Relaxed structures: Fm-3m Au(111) on Pmn21 TaIrTe4(001)

13 cells of Au(111) on 2 of TaIrTe4(001), with [2-31] along [100]; the film is strained by +4.9% and −4.1% in the plane and −0.5% along its normal. The learned potential PET-MAD placed the film on the substrate, for up to three pairs of terminations. DFT then relaxed up to 6 Å on each side of the interface, with the rest of the substrate held and the rest of the film rigid, and the same atoms of each slab alone.

The interface (Au65Ir8Ta8Te32), relaxed in r2SCAN+rVV10:
113
Lattice="-7.6343 0 0 -3.8171 -12.5387 0 0 0 35.84" pbc="T T F"
Te -9.541 -10.31 6.674
Te -5.724 -10.31 6.674
Te -5.728 -3.87 6.69
Te -1.911 -3.87 6.69
Te -7.632 -7.126 7.133
Te -3.815 -7.126 7.133
Te -7.634 -0.829 7.255
Te -3.817 -0.829 7.255
Ir -7.636 -3.202 8.511
Ir -3.819 -3.202 8.511
Ta -7.631 -9.689 8.559
Ta -3.814 -9.689 8.559
Ir -9.541 -12.13 8.66
Ir -5.724 -12.13 8.66
Ta -5.72 -5.644 8.66
Ta -1.903 -5.644 8.66
Te -5.728 -1.971 9.881
Te -1.911 -1.971 9.881
Te -9.541 -8.204 10.064
Te -5.724 -8.204 10.064
Te -7.632 -11.502 10.488
Te -3.815 -11.502 10.488
Te -7.63 -5.001 10.538
Te -3.812 -5.001 10.538
Te -7.646 -2.267 13.301
Te -3.808 -2.256 13.316
Te -7.624 -8.77 13.424
Te -3.812 -8.777 13.421
Te -5.737 -5.473 13.858
Te -1.904 -5.484 13.889
Te -9.534 -11.778 13.983
Te -5.723 -11.78 13.985
Ir -9.534 -9.397 15.244
Ir -5.717 -9.403 15.244
Ta -5.732 -2.891 15.18
Ta -1.907 -2.905 15.204
Ta -3.845 -6.958 15.342
Ir -7.627 -0.511 15.324
Ir -3.811 -0.5 15.342
Ta -7.611 -6.979 15.37
Te -3.79 -10.67 16.622
Te -7.635 -10.642 16.643
Te -7.604 -4.405 16.74
Te -3.842 -4.361 16.745
Te -9.572 -7.563 17.221
Te -5.739 -1.148 17.183
Te -1.892 -1.132 17.18
Te -5.704 -7.604 17.27
Au -7.814 -10.391 19.608
Au -7.221 -4.53 19.598
Au -4.522 -3.65 19.634
Au -10.484 -11.26 19.696
Au -5.487 -12.214 19.761
Au -5.174 -9.39 19.762
Au -10.146 -8.444 19.82
Au -4.878 -6.451 19.847
Au -2.21 -5.514 19.802
Au -1.93 -2.629 19.767
Au -6.964 -1.626 19.778
Au -4.285 -0.76 19.802
Au -7.508 -7.456 19.887
Au -6.171 -3.176 22.045
Au -7.098 -11.849 22.103
Au -4.438 -10.896 22.124
Au -9.402 -9.951 22.096
Au -6.785 -8.983 22.136
Au -4.151 -8.003 22.138
Au -6.521 -6.01 22.134
Au -3.844 -5.08 22.14
Au -8.809 -4.118 22.107
Au -3.56 -2.219 22.124
Au -0.92 -1.238 22.133
Au -5.927 -0.265 22.125
Au -9.153 -7.028 22.162
Au -11.371 -12.402 24.452
Au -8.729 -11.437 24.452
Au -6.086 -10.473 24.452
Au -3.444 -9.508 24.452
Au -8.435 -8.544 24.452
Au -5.793 -7.579 24.452
Au -3.15 -6.614 24.452
Au -8.142 -5.65 24.452
Au -5.499 -4.685 24.452
Au -2.856 -3.721 24.452
Au -7.848 -2.756 24.452
Au -5.205 -1.792 24.452
Au -2.563 -0.827 24.452
Au -5.381 -12.016 26.811
Au -10.373 -11.051 26.811
Au -7.731 -10.087 26.811
Au -5.088 -9.123 26.811
Au -10.079 -8.158 26.811
Au -7.437 -7.194 26.811
Au -4.794 -6.229 26.811
Au -2.152 -5.264 26.811
Au -7.143 -4.3 26.811
Au -4.501 -3.335 26.811
Au -1.858 -2.371 26.811
Au -6.85 -1.406 26.811
Au -4.207 -0.442 26.811
Au -7.027 -11.622 29.223
Au -4.384 -10.658 29.223
Au -9.376 -9.693 29.223
Au -6.733 -8.729 29.223
Au -4.09 -7.764 29.223
Au -9.082 -6.8 29.223
Au -6.439 -5.835 29.223
Au -3.797 -4.871 29.223
Au -8.789 -3.906 29.223
Au -6.146 -2.942 29.223
Au -3.503 -1.977 29.223
Au -0.861 -1.013 29.223
Au -5.852 -0.048 29.223

The strained slab of Fm-3m Au(111) alone (Au65), relaxed in r2SCAN+rVV10:
65
Lattice="-7.6343 0 0 -3.8171 -12.5387 0 0 0 23.04" pbc="T T F"
Au -5.434 -12.284 6.801
Au -10.427 -11.318 6.801
Au -7.784 -10.354 6.801
Au -5.141 -9.389 6.8
Au -10.134 -8.424 6.8
Au -7.49 -7.461 6.8
Au -4.849 -6.494 6.799
Au -2.206 -5.53 6.8
Au -7.196 -4.568 6.799
Au -4.555 -3.601 6.8
Au -1.911 -2.639 6.801
Au -6.903 -1.673 6.8
Au -4.261 -0.708 6.802
Au -7.081 -11.859 9.181
Au -4.439 -10.893 9.18
Au -9.431 -9.928 9.18
Au -6.788 -8.964 9.181
Au -4.147 -7.998 9.18
Au -9.138 -7.037 9.18
Au -6.496 -6.069 9.181
Au -3.852 -5.107 9.18
Au -8.843 -4.144 9.18
Au -6.201 -3.176 9.18
Au -3.558 -2.215 9.181
Au -0.915 -1.249 9.181
Au -5.907 -0.283 9.18
Au -11.368 -12.412 11.515
Au -8.725 -11.447 11.515
Au -6.082 -10.483 11.515
Au -3.44 -9.518 11.515
Au -8.431 -8.554 11.515
Au -5.789 -7.589 11.515
Au -3.146 -6.624 11.515
Au -8.138 -5.66 11.515
Au -5.495 -4.696 11.515
Au -2.853 -3.731 11.515
Au -7.844 -2.767 11.515
Au -5.202 -1.802 11.515
Au -2.559 -0.837 11.515
Au -5.378 -12.026 13.874
Au -10.369 -11.062 13.874
Au -7.727 -10.097 13.874
Au -5.084 -9.133 13.874
Au -10.076 -8.168 13.874
Au -7.433 -7.203 13.874
Au -4.79 -6.239 13.874
Au -2.148 -5.274 13.874
Au -7.139 -4.31 13.874
Au -4.497 -3.345 13.874
Au -1.854 -2.381 13.874
Au -6.846 -1.416 13.874
Au -4.203 -0.452 13.874
Au -7.023 -11.632 16.285
Au -4.38 -10.668 16.285
Au -9.372 -9.703 16.285
Au -6.729 -8.739 16.285
Au -4.087 -7.774 16.285
Au -9.078 -6.81 16.285
Au -6.436 -5.845 16.285
Au -3.793 -4.881 16.285
Au -8.785 -3.916 16.285
Au -6.142 -2.952 16.285
Au -3.499 -1.987 16.285
Au -0.857 -1.023 16.285
Au -5.848 -0.058 16.285
